Relaxed structures: Pm-3m TiTc(100) on Pm-3m SrZrO3(100)

9 cells of TiTc(100) on 5 of SrZrO3(100), with [001] along [012]; the film is strained by −0.1% and −0.1% in the plane and +0.2% along its normal. The learned potential PET-MAD placed the film on the substrate, for up to three pairs of terminations. DFT then relaxed up to 6 Å on each side of the interface, with the rest of the substrate held and the rest of the film rigid, and the same atoms of each slab alone.

The interface (75 O, 25 Sr, 36 Tc, 36 Ti and 25 Zr atoms), relaxed in r2SCAN+rVV10:
197
Lattice="4.1398 8.2797 0 -8.2797 4.1398 0 0 0 44.8" pbc="T T F"
O -2.088 2.053 6.755
O -6.228 6.193 6.755
O -2.088 6.193 6.755
O 2.052 6.193 6.755
O -2.088 10.333 6.755
Sr -8.268 4.151 7.066
Sr -4.128 4.151 7.066
Sr 0.012 4.151 7.066
Sr -4.128 8.29 7.066
Sr 0.012 8.29 7.066
Zr -2.071 2.069 8.78
O -0.002 2.063 8.837
O -6.213 4.137 8.837
O -2.073 4.137 8.837
O 2.067 4.137 8.837
Zr -6.21 6.209 8.78
O -4.142 6.203 8.837
Zr -2.071 6.209 8.78
O -0.003 6.203 8.837
Zr 2.069 6.209 8.78
O -2.073 8.277 8.837
O 2.067 8.277 8.837
O -4.142 10.342 8.837
Zr -2.071 10.349 8.78
O -0.002 10.342 8.837
O -2.07 2.069 10.912
O -6.21 6.209 10.912
O -2.07 6.209 10.912
O 2.069 6.209 10.912
O -2.07 10.348 10.912
Sr -4.14 4.137 10.973
Sr 0 4.137 10.973
Sr -4.14 8.277 10.973
Sr 0 8.277 10.973
Sr -4.14 12.417 10.973
O -4.14 2.07 12.968
Zr -2.07 2.07 12.968
O 0 2.07 12.968
O -6.21 4.14 12.968
O -2.07 4.14 12.968
O 2.07 4.14 12.968
Zr -6.21 6.21 12.968
O -4.14 6.21 12.968
Zr -2.07 6.21 12.968
O 0 6.21 12.968
Zr 2.07 6.21 12.968
O -2.07 8.28 12.968
O 2.07 8.28 12.968
O -4.14 10.35 12.968
Zr -2.07 10.35 12.968
Sr 0 0 15.037
O -2.07 2.07 15.037
Sr -4.14 4.14 15.037
Sr 0 4.14 15.037
O -6.21 6.21 15.037
O -2.07 6.21 15.037
O 2.07 6.21 15.037
Sr -4.14 8.28 15.037
Sr 0 8.28 15.037
O -2.07 10.35 15.037
O -4.14 2.07 17.108
Zr -2.07 2.07 17.108
O 0 2.07 17.108
O -6.21 4.14 17.108
O -2.07 4.14 17.108
O 2.07 4.14 17.108
Zr -6.21 6.21 17.108
O -4.14 6.21 17.108
Zr -2.07 6.21 17.108
O 0 6.21 17.108
Zr 2.07 6.21 17.108
O -2.07 8.28 17.108
O 2.07 8.28 17.108
O -4.14 10.35 17.108
Zr -2.07 10.35 17.108
Sr 0 0 19.177
O -2.07 2.07 19.177
Sr -4.14 4.14 19.177
Sr 0 4.14 19.177
O -6.21 6.21 19.177
O -2.07 6.21 19.177
O 2.07 6.21 19.177
Sr -4.14 8.28 19.177
Sr 0 8.28 19.177
O -2.07 10.35 19.177
O -6.2 8.279 20.979
O 0.001 10.348 20.979
Zr -2.091 2.094 21.243
O -1.784 4.154 21.163
O -4.124 5.923 21.164
Zr -6.185 6.231 21.243
Zr -2.07 6.209 21.238
Zr 2.046 6.188 21.243
O -0.014 6.493 21.164
O -2.354 8.264 21.165
Zr -2.048 10.325 21.243
O 0.022 2.021 21.388
O -6.259 4.118 21.389
O 2.121 8.3 21.388
O -4.16 10.401 21.389
Sr 0.001 0 23.072
Sr -4.066 8.305 23.248
O -2.489 2.399 23.281
Sr -0.08 4.116 23.254
Sr -4.166 4.215 23.252
O 1.742 5.787 23.28
O -5.881 6.628 23.281
Sr 0.023 8.202 23.251
O -1.648 10.022 23.281
O -2.068 6.207 23.366
O 0.037 2.007 24.629
O -6.272 4.102 24.63
O 2.131 8.315 24.627
O -4.177 10.41 24.628
Zr -1.907 2.019 25.206
Zr -6.258 6.045 25.206
Zr 2.119 6.372 25.206
Zr -2.234 10.396 25.206
O -1.702 4.125 25.406
O -4.153 5.839 25.405
O 0.013 6.575 25.404
O -2.438 8.291 25.404
Zr -2.071 6.208 25.512
O 2.07 4.138 25.781
O 0 10.347 25.78
Tc -1.221 3.97 27.431
Tc -4.308 5.358 27.431
Tc 0.168 7.056 27.43
Tc -2.919 8.446 27.43
Tc -5.033 3.042 27.466
Tc 1.094 3.244 27.466
Tc -5.234 9.171 27.466
Tc 0.893 9.371 27.466
Tc -4.139 12.417 27.524
Ti -2.07 6.207 28.877
Ti -0.837 1.924 28.965
Ti -6.353 4.974 28.965
Ti 2.213 7.44 28.965
Ti -3.303 10.49 28.965
Ti -3.382 3.457 29.119
Ti 0.68 4.896 29.12
Ti -4.82 7.519 29.119
Ti -0.759 8.957 29.119
Tc -5.497 2.809 30.53
Tc 1.327 2.78 30.53
Tc -1.381 4.144 30.543
Tc -4.133 5.517 30.543
Tc -0.007 6.896 30.542
Tc -2.76 8.27 30.542
Tc -5.468 9.634 30.53
Tc 1.357 9.604 30.529
Tc -4.14 12.417 30.561
Ti -0.709 2.057 32.081
Ti -3.454 3.455 32.105
Ti -6.22 4.845 32.081
Ti 0.681 4.823 32.105
Ti -2.07 6.207 32.081
Ti -4.822 7.59 32.104
Ti 2.08 7.568 32.08
Ti -0.687 8.958 32.104
Ti -3.432 10.357 32.081
Tc -1.38 4.137 33.66
Tc -4.14 5.517 33.66
Tc -6.9 6.897 33.66
Tc 0 6.897 33.66
Tc -2.76 8.277 33.66
Tc -5.52 9.657 33.66
Tc 1.38 9.657 33.66
Tc -1.38 11.037 33.66
Tc -4.14 12.417 33.66
Ti -0.689 2.067 35.153
Ti -3.449 3.447 35.153
Ti -6.209 4.827 35.153
Ti 0.69 4.827 35.153
Ti -2.07 6.207 35.153
Ti -4.829 7.587 35.153
Ti 2.07 7.587 35.153
Ti -0.689 8.967 35.153
Ti -3.449 10.347 35.153
Tc -1.379 4.136 36.79
Tc -4.139 5.516 36.79
Tc -6.899 6.896 36.79
Tc 0.001 6.896 36.79
Tc -2.759 8.276 36.79
Tc -5.519 9.656 36.79
Tc 1.381 9.656 36.79
Tc -1.379 11.036 36.79
Tc -4.139 12.416 36.79
Ti -0.686 2.063 38.078
Ti -3.446 3.443 38.078
Ti -6.206 4.823 38.078
Ti 0.694 4.823 38.078
Ti -2.066 6.203 38.078
Ti -4.826 7.583 38.078
Ti 2.074 7.583 38.078
Ti -0.686 8.963 38.078
Ti -3.446 10.343 38.078

The strained slab of Pm-3m TiTc(100) alone (36 Tc and 36 Ti atoms), relaxed in r2SCAN+rVV10:
72
Lattice="4.1398 8.2797 0 -8.2797 4.1398 0 0 0 24" pbc="T T F"
Tc -2.642 1.724 6.828
Tc 1.34 2.754 6.796
Tc -1.393 3.776 6.8
Tc -7.997 4.577 6.762
Tc 2.498 5.034 6.782
Tc -3.965 6.029 6.751
Tc -2.909 8.323 6.816
Tc -1.575 10.665 6.779
Tc 0.197 6.795 6.868
Ti 2.034 7.573 8.224
Ti -3.498 3.481 8.288
Ti -6.173 4.829 8.324
Ti -2.006 6.215 8.272
Ti -0.688 8.934 8.281
Ti -3.49 10.364 8.29
Ti -0.661 2.055 8.441
Ti 0.657 4.824 8.376
Ti -4.848 7.582 8.444
Tc -2.765 1.391 9.79
Tc -8.263 4.134 9.795
Tc -1.404 4.118 9.831
Tc -4.106 5.538 9.803
Tc 2.74 5.515 9.816
Tc 0.013 6.91 9.844
Tc -2.747 8.293 9.834
Tc -1.396 11.009 9.786
Tc -6.899 6.88 9.887
Ti -0.7 2.056 11.404
Ti -3.461 3.447 11.362
Ti -6.206 4.811 11.378
Ti 0.687 4.831 11.395
Ti -2.062 6.205 11.372
Ti -4.822 7.585 11.41
Ti 2.068 7.584 11.356
Ti -0.689 8.969 11.366
Ti -3.456 10.353 11.369
Tc -1.379 4.135 12.936
Tc -4.139 5.515 12.936
Tc -6.899 6.895 12.936
Tc 0.001 6.895 12.936
Tc -2.759 8.275 12.936
Tc -5.519 9.655 12.936
Tc 1.381 9.655 12.936
Tc -1.379 11.035 12.936
Tc -4.139 12.415 12.936
Ti -0.689 2.065 14.429
Ti -3.449 3.445 14.429
Ti -6.209 4.825 14.429
Ti 0.691 4.825 14.429
Ti -2.069 6.205 14.429
Ti -4.829 7.585 14.429
Ti 2.071 7.585 14.429
Ti -0.689 8.965 14.429
Ti -3.449 10.345 14.429
Tc -1.378 4.134 16.066
Tc -4.138 5.514 16.066
Tc -6.898 6.894 16.066
Tc 0.002 6.894 16.066
Tc -2.758 8.274 16.066
Tc -5.518 9.654 16.066
Tc 1.381 9.654 16.066
Tc -1.378 11.034 16.066
Tc -4.138 12.414 16.066
Ti -0.685 2.061 17.354
Ti -3.445 3.441 17.354
Ti -6.205 4.821 17.354
Ti 0.695 4.821 17.354
Ti -2.065 6.201 17.354
Ti -4.825 7.581 17.354
Ti 2.075 7.581 17.354
Ti -0.685 8.961 17.354
Ti -3.445 10.341 17.354

The interface (75 O, 25 Sr, 36 Tc, 36 Ti and 25 Zr atoms), relaxed in r2SCAN+rVV10:
197
Lattice="4.1398 8.2797 0 -8.2797 4.1398 0 0 0 44.8" pbc="T T F"
Zr -2.072 2.065 6.732
O 0.002 2.064 6.745
O -6.204 4.136 6.745
O -2.064 4.136 6.745
Zr -6.212 6.205 6.732
O -4.138 6.204 6.745
Zr -2.072 6.205 6.732
O 0.002 6.204 6.745
Zr 2.068 6.205 6.732
O -6.204 8.276 6.745
O -2.064 8.276 6.745
O 2.075 8.276 6.745
O -4.138 10.344 6.745
Zr -2.072 10.345 6.732
O 0.002 10.344 6.745
Sr -4.148 4.134 8.566
Sr -0.008 4.134 8.566
Sr -4.148 8.274 8.566
Sr -0.008 8.274 8.566
Sr 4.132 8.274 8.566
O -2.065 2.068 8.685
O -6.205 6.208 8.685
O -2.065 6.208 8.685
O 2.075 6.208 8.685
O -2.065 10.348 8.685
O -4.136 2.07 10.772
Zr -2.069 2.069 10.777
O 0.004 2.07 10.772
O -6.196 4.139 10.774
O -2.056 4.139 10.774
Zr -6.209 6.209 10.777
O -4.136 6.21 10.772
Zr -2.069 6.209 10.777
O 0.004 6.21 10.772
Zr 2.071 6.209 10.777
O -6.196 8.279 10.774
O -2.056 8.279 10.774
O 2.084 8.279 10.774
O -4.136 10.35 10.772
Zr -2.069 10.349 10.777
Sr 0 0 12.823
O -2.07 2.07 12.823
Sr -4.14 4.14 12.823
Sr 0 4.14 12.823
O -6.21 6.21 12.823
O -2.07 6.21 12.823
O 2.07 6.21 12.823
Sr -4.14 8.28 12.823
Sr 0 8.28 12.823
O -2.07 10.35 12.823
O -4.14 2.07 14.893
Zr -2.07 2.07 14.893
O 0 2.07 14.893
O -6.21 4.14 14.893
O -2.07 4.14 14.893
O 2.07 4.14 14.893
Zr -6.21 6.21 14.893
O -4.14 6.21 14.893
Zr -2.07 6.21 14.893
O 0 6.21 14.893
Zr 2.07 6.21 14.893
O -2.07 8.28 14.893
O 2.07 8.28 14.893
O -4.14 10.35 14.893
Zr -2.07 10.35 14.893
Sr 0 0 16.963
O -2.07 2.07 16.963
Sr -4.14 4.14 16.963
Sr 0 4.14 16.963
O -6.21 6.21 16.963
O -2.07 6.21 16.963
O 2.07 6.21 16.963
Sr -4.14 8.28 16.963
Sr 0 8.28 16.963
O -2.07 10.35 16.963
O -4.14 2.07 19.032
Zr -2.07 2.07 19.032
O 0 2.07 19.032
O -6.21 4.14 19.032
O -2.07 4.14 19.032
O 2.07 4.14 19.032
Zr -6.21 6.21 19.032
O -4.14 6.21 19.032
Zr -2.07 6.21 19.032
O 0 6.21 19.032
Zr 2.07 6.21 19.032
O -2.07 8.28 19.032
O 2.07 8.28 19.032
O -4.14 10.35 19.032
Zr -2.07 10.35 19.032
Sr -4.072 4.141 21.018
Sr -0.02 4.124 20.99
Sr -4.173 8.274 21.02
O -2.17 2.33 21.078
O -2.116 6.035 21.106
O 2.125 5.961 21.13
O -6.106 6.404 21.102
Sr -0.027 8.339 21.114
O -2.118 10.321 21.075
Sr -4.097 12.373 21.09
O 2.168 8.29 22.696
O 0.008 2.221 22.882
O -6.216 4.123 22.94
O -2.083 8.252 22.941
Zr -2.055 2.034 23.145
Zr -2.087 10.317 23.138
Zr -6.229 6.233 23.164
O -4.171 6.23 23.212
Zr -2.097 6.179 23.174
O -0.019 6.158 23.157
Zr 2.049 6.242 23.214
O 0.016 10.239 23.156
O -4.143 10.328 23.307
O -2.196 4.13 23.372
O -6.178 8.3 23.591
Sr -4.352 4.108 24.847
Sr -0.056 3.951 24.963
Sr -3.998 8.268 25.028
O 1.96 6.975 25.144
Sr -0.166 8.261 25.07
Sr 4.105 8.267 25.051
O -1.678 1.941 25.192
O -6.402 5.741 25.193
O -2.154 6.542 25.243
O -1.901 10.203 25.195
Tc -1.745 2.408 27.25
Tc -2.257 6.101 27.217
Tc 1.817 7.08 27.194
Tc -6.399 5.74 27.265
Tc -1.78 9.884 27.264
Tc -3.618 3.876 27.643
Tc 0.076 5.384 27.686
Tc -5.79 7.966 27.656
Tc -4.091 10.479 27.66
Ti -0.622 0.355 28.881
Ti 0.743 9.907 28.928
Ti -6.089 3.26 28.995
Ti -0.615 7.298 29.015
Ti -3.321 8.559 29.028
Ti 0.666 3.061 29.081
Ti -4.628 5.907 29.055
Ti -1.914 4.416 29.246
Ti 2.188 5.785 29.308
Tc -1.319 2.332 30.534
Tc -6.804 5.19 30.496
Tc 1.477 7.904 30.497
Tc -1.285 9.335 30.468
Tc -4.011 10.701 30.542
Tc -4.024 3.779 30.551
Tc 0.089 5.158 30.623
Tc -2.629 6.558 30.555
Tc -5.403 7.881 30.596
Ti -0.593 0.315 32.072
Ti -3.362 1.695 32.076
Ti -6.106 3.107 32.073
Ti 0.78 3.059 32.118
Ti -4.721 5.849 32.107
Ti -0.593 7.247 32.096
Ti -3.332 8.614 32.099
Ti -1.974 4.454 32.16
Ti 2.177 5.842 32.176
Tc -1.278 2.394 33.663
Tc -4.038 3.774 33.663
Tc -6.798 5.154 33.663
Tc 0.102 5.154 33.663
Tc -2.658 6.534 33.663
Tc -5.418 7.913 33.663
Tc 1.482 7.913 33.663
Tc -1.278 9.293 33.663
Tc -4.038 10.673 33.663
Ti -0.588 0.324 35.157
Ti -3.347 1.704 35.157
Ti -6.107 3.084 35.157
Ti 0.793 3.084 35.157
Ti -1.967 4.464 35.157
Ti -4.727 5.844 35.157
Ti 2.172 5.844 35.157
Ti -0.587 7.224 35.157
Ti -3.347 8.604 35.157
Tc -1.277 2.393 36.794
Tc -4.037 3.773 36.794
Tc -6.797 5.152 36.794
Tc 0.103 5.152 36.794
Tc -2.657 6.532 36.794
Tc -5.417 7.912 36.794
Tc 1.483 7.912 36.794
Tc -1.277 9.292 36.794
Tc -4.037 10.672 36.794
Ti -0.584 0.32 38.081
Ti -3.344 1.7 38.081
Ti -6.104 3.08 38.081
Ti 0.796 3.08 38.081
Ti -1.964 4.46 38.081
Ti -4.724 5.84 38.081
Ti 2.176 5.84 38.081
Ti -0.584 7.22 38.081
Ti -3.344 8.6 38.081

The interface (75 O, 25 Sr, 36 Tc, 36 Ti and 25 Zr atoms), relaxed in r2SCAN+rVV10:
197
Lattice="4.1398 8.2797 0 -8.2797 4.1398 0 0 0 44.8" pbc="T T F"
O -2.088 2.053 6.737
O -6.228 6.193 6.737
O -2.088 6.193 6.737
O 2.052 6.193 6.737
O -2.088 10.333 6.737
Sr -8.268 4.151 7.047
Sr -4.128 4.151 7.047
Sr 0.012 4.151 7.047
Sr -4.128 8.29 7.047
Sr 0.012 8.29 7.047
Zr -2.071 2.069 8.762
O -0.002 2.063 8.819
O -6.213 4.137 8.818
O -2.073 4.137 8.818
O 2.067 4.137 8.818
Zr -6.21 6.209 8.762
O -4.142 6.203 8.819
Zr -2.071 6.209 8.762
O -0.003 6.203 8.819
Zr 2.069 6.209 8.762
O -2.073 8.277 8.818
O 2.067 8.277 8.818
O -4.142 10.342 8.819
Zr -2.071 10.349 8.762
O -0.002 10.342 8.819
O -2.07 2.069 10.894
O -6.21 6.209 10.894
O -2.07 6.209 10.894
O 2.069 6.209 10.894
O -2.07 10.348 10.894
Sr -4.14 4.137 10.954
Sr 0 4.137 10.954
Sr -4.14 8.277 10.954
Sr 0 8.277 10.954
Sr -4.14 12.417 10.954
O -4.14 2.07 12.949
Zr -2.07 2.07 12.949
O 0 2.07 12.949
O -6.21 4.14 12.949
O -2.07 4.14 12.949
O 2.07 4.14 12.949
Zr -6.21 6.21 12.949
O -4.14 6.21 12.949
Zr -2.07 6.21 12.949
O 0 6.21 12.949
Zr 2.07 6.21 12.949
O -2.07 8.28 12.949
O 2.07 8.28 12.949
O -4.14 10.35 12.949
Zr -2.07 10.35 12.949
Sr 0 0 15.019
O -2.07 2.07 15.019
Sr -4.14 4.14 15.019
Sr 0 4.14 15.019
O -6.21 6.21 15.019
O -2.07 6.21 15.019
O 2.07 6.21 15.019
Sr -4.14 8.28 15.019
Sr 0 8.28 15.019
O -2.07 10.35 15.019
O -4.14 2.07 17.089
Zr -2.07 2.07 17.089
O 0 2.07 17.089
O -6.21 4.14 17.089
O -2.07 4.14 17.089
O 2.07 4.14 17.089
Zr -6.21 6.21 17.089
O -4.14 6.21 17.089
Zr -2.07 6.21 17.089
O 0 6.21 17.089
Zr 2.07 6.21 17.089
O -2.07 8.28 17.089
O 2.07 8.28 17.089
O -4.14 10.35 17.089
Zr -2.07 10.35 17.089
Sr 0 0 19.159
O -2.07 2.07 19.159
Sr -4.14 4.14 19.159
Sr 0 4.14 19.159
O -6.21 6.21 19.159
O -2.07 6.21 19.159
O 2.07 6.21 19.159
Sr -4.14 8.28 19.159
Sr 0 8.28 19.159
O -2.07 10.35 19.159
O 0.006 1.703 20.971
O 1.733 4.102 21.066
O -4.152 10.312 21.121
O -5.882 4.142 21.188
O -2.246 4.149 21.193
Zr -6.265 6.227 21.199
Zr -2.121 6.245 21.208
Zr 2.072 6.15 21.21
O 0.034 10.133 21.191
Zr -2.03 10.382 21.241
Zr -2.041 2.058 21.255
O -0.045 6.24 21.308
O -4.188 6.465 21.282
O -2.048 8.301 21.265
O 2.016 8.209 21.414
Sr 0.007 8.207 22.985
Sr -0.002 0.053 23.196
O -1.384 2.313 23.205
Sr -4.137 4.433 23.211
Sr -0.094 4.291 23.348
O 2.139 5.704 23.293
O -6.35 6.055 23.324
O -2.179 6.22 23.328
O -2.396 10.442 23.313
Sr -4.011 8.448 23.368
O -3.89 2.148 24.105
O 2.038 8.218 24.47
Zr -2.08 1.935 25.16
Zr 1.845 6.327 25.199
Zr -1.403 10.323 25.212
O -1.825 4.255 25.449
Zr -6.384 6.121 25.374
Zr -2.177 6.416 25.396
O -0.152 6.848 25.417
O -2.411 8.527 25.373
O 1.392 4.02 25.52
O -4.282 6.364 25.46
O -0.051 1.355 25.6
O -5.901 4 25.553
O -4.616 10.114 26.002
Ti -3.105 9.025 27.344
Ti -0.111 7.583 27.426
Ti 1.242 3.871 27.546
Ti -1.641 4.562 27.467
Ti -0.252 0.964 27.573
Ti -5.803 3.74 27.605
Ti -4.286 6.3 27.569
Ti -3.246 2.119 27.783
Ti 2.89 6.381 27.77
Tc -2.245 6.974 28.772
Tc -6.436 5.726 28.905
Tc -1.027 9.761 28.932
Tc -0.927 2.891 29.008
Tc -3.698 4.264 29.027
Tc 0.527 5.671 28.966
Tc -4.977 8.399 29.035
Tc 1.852 8.419 29.002
Tc -3.61 11.225 29.096
Ti -0.217 7.701 30.534
Ti -0.221 0.87 30.621
Ti -3.018 2.187 30.64
Ti -5.745 3.613 30.624
Ti 1.181 3.618 30.593
Ti -1.585 4.954 30.565
Ti -4.327 6.335 30.58
Ti -2.945 9.075 30.561
Ti 2.571 6.367 30.659
Tc -0.908 2.914 32.117
Tc -3.67 4.281 32.13
Tc -6.424 5.679 32.11
Tc 0.471 5.658 32.111
Tc -2.278 7.029 32.075
Tc -5.03 8.426 32.129
Tc 1.841 8.424 32.137
Tc -0.918 9.787 32.104
Tc -3.66 11.193 32.14
Ti -0.22 0.836 33.658
Ti -2.98 2.216 33.658
Ti -5.74 3.596 33.658
Ti 1.16 3.596 33.658
Ti -1.6 4.976 33.658
Ti -4.36 6.356 33.658
Ti 2.54 6.356 33.658
Ti -0.22 7.736 33.658
Ti -2.98 9.116 33.658
Tc -0.908 2.908 35.227
Tc -3.668 4.288 35.227
Tc -6.427 5.668 35.227
Tc 0.472 5.668 35.227
Tc -2.288 7.048 35.227
Tc -5.048 8.428 35.227
Tc 1.852 8.428 35.227
Tc -0.908 9.807 35.227
Tc -3.668 11.187 35.227
Ti -0.216 0.839 36.769
Ti -2.976 2.219 36.769
Ti -5.736 3.599 36.769
Ti 1.164 3.599 36.769
Ti -1.596 4.979 36.769
Ti -4.356 6.358 36.769
Ti 2.544 6.358 36.769
Ti -0.216 7.738 36.769
Ti -2.976 9.118 36.769
Tc -0.909 2.909 38.117
Tc -3.669 4.289 38.117
Tc -6.429 5.669 38.117
Tc 0.471 5.669 38.117
Tc -2.289 7.049 38.117
Tc -5.049 8.429 38.117
Tc 1.851 8.429 38.117
Tc -0.909 9.809 38.117
Tc -3.669 11.189 38.117

The strained slab of Pm-3m TiTc(100) alone (36 Tc and 36 Ti atoms), relaxed in r2SCAN+rVV10:
72
Lattice="4.1398 8.2797 0 -8.2797 4.1398 0 0 0 24" pbc="T T F"
Ti -0.192 0.838 6.714
Ti -2.952 2.217 6.714
Ti -5.712 3.598 6.714
Ti 1.187 3.598 6.714
Ti -1.573 4.978 6.714
Ti -4.333 6.358 6.714
Ti 2.567 6.358 6.714
Ti -0.193 7.738 6.714
Ti -2.953 9.117 6.714
Tc -0.886 2.909 8.041
Tc -3.646 4.289 8.041
Tc -6.405 5.669 8.041
Tc 0.494 5.669 8.041
Tc -2.266 7.049 8.041
Tc -5.026 8.429 8.041
Tc 1.874 8.429 8.041
Tc -0.886 9.809 8.041
Tc -3.645 11.189 8.041
Ti -0.196 0.839 9.694
Ti -2.956 2.219 9.694
Ti -5.716 3.599 9.694
Ti 1.184 3.599 9.694
Ti -1.576 4.979 9.694
Ti -4.336 6.359 9.694
Ti 2.564 6.359 9.694
Ti -0.196 7.739 9.694
Ti -2.956 9.119 9.694
Tc -0.887 2.91 11.207
Tc -3.647 4.29 11.207
Tc -6.407 5.67 11.207
Tc 0.493 5.67 11.207
Tc -2.267 7.05 11.207
Tc -5.027 8.43 11.207
Tc 1.873 8.43 11.207
Tc -0.887 9.81 11.207
Tc -3.647 11.19 11.207
Ti -0.198 0.841 12.751
Ti -2.958 2.221 12.751
Ti -5.718 3.601 12.751
Ti 1.182 3.601 12.751
Ti -1.578 4.981 12.751
Ti -4.338 6.361 12.751
Ti 2.562 6.361 12.751
Ti -0.198 7.741 12.751
Ti -2.958 9.121 12.751
Tc -0.886 2.913 14.32
Tc -3.646 4.293 14.32
Tc -6.406 5.673 14.32
Tc 0.494 5.673 14.32
Tc -2.266 7.053 14.32
Tc -5.026 8.432 14.32
Tc 1.874 8.432 14.32
Tc -0.886 9.812 14.32
Tc -3.646 11.192 14.32
Ti -0.194 0.844 15.862
Ti -2.954 2.224 15.862
Ti -5.714 3.603 15.862
Ti 1.186 3.604 15.862
Ti -1.574 4.984 15.862
Ti -4.334 6.363 15.862
Ti 2.566 6.363 15.862
Ti -0.194 7.743 15.862
Ti -2.954 9.123 15.862
Tc -0.887 2.914 17.21
Tc -3.647 4.294 17.21
Tc -6.407 5.674 17.21
Tc 0.493 5.674 17.21
Tc -2.267 7.054 17.21
Tc -5.027 8.434 17.21
Tc 1.873 8.434 17.21
Tc -0.887 9.814 17.21
Tc -3.647 11.194 17.21
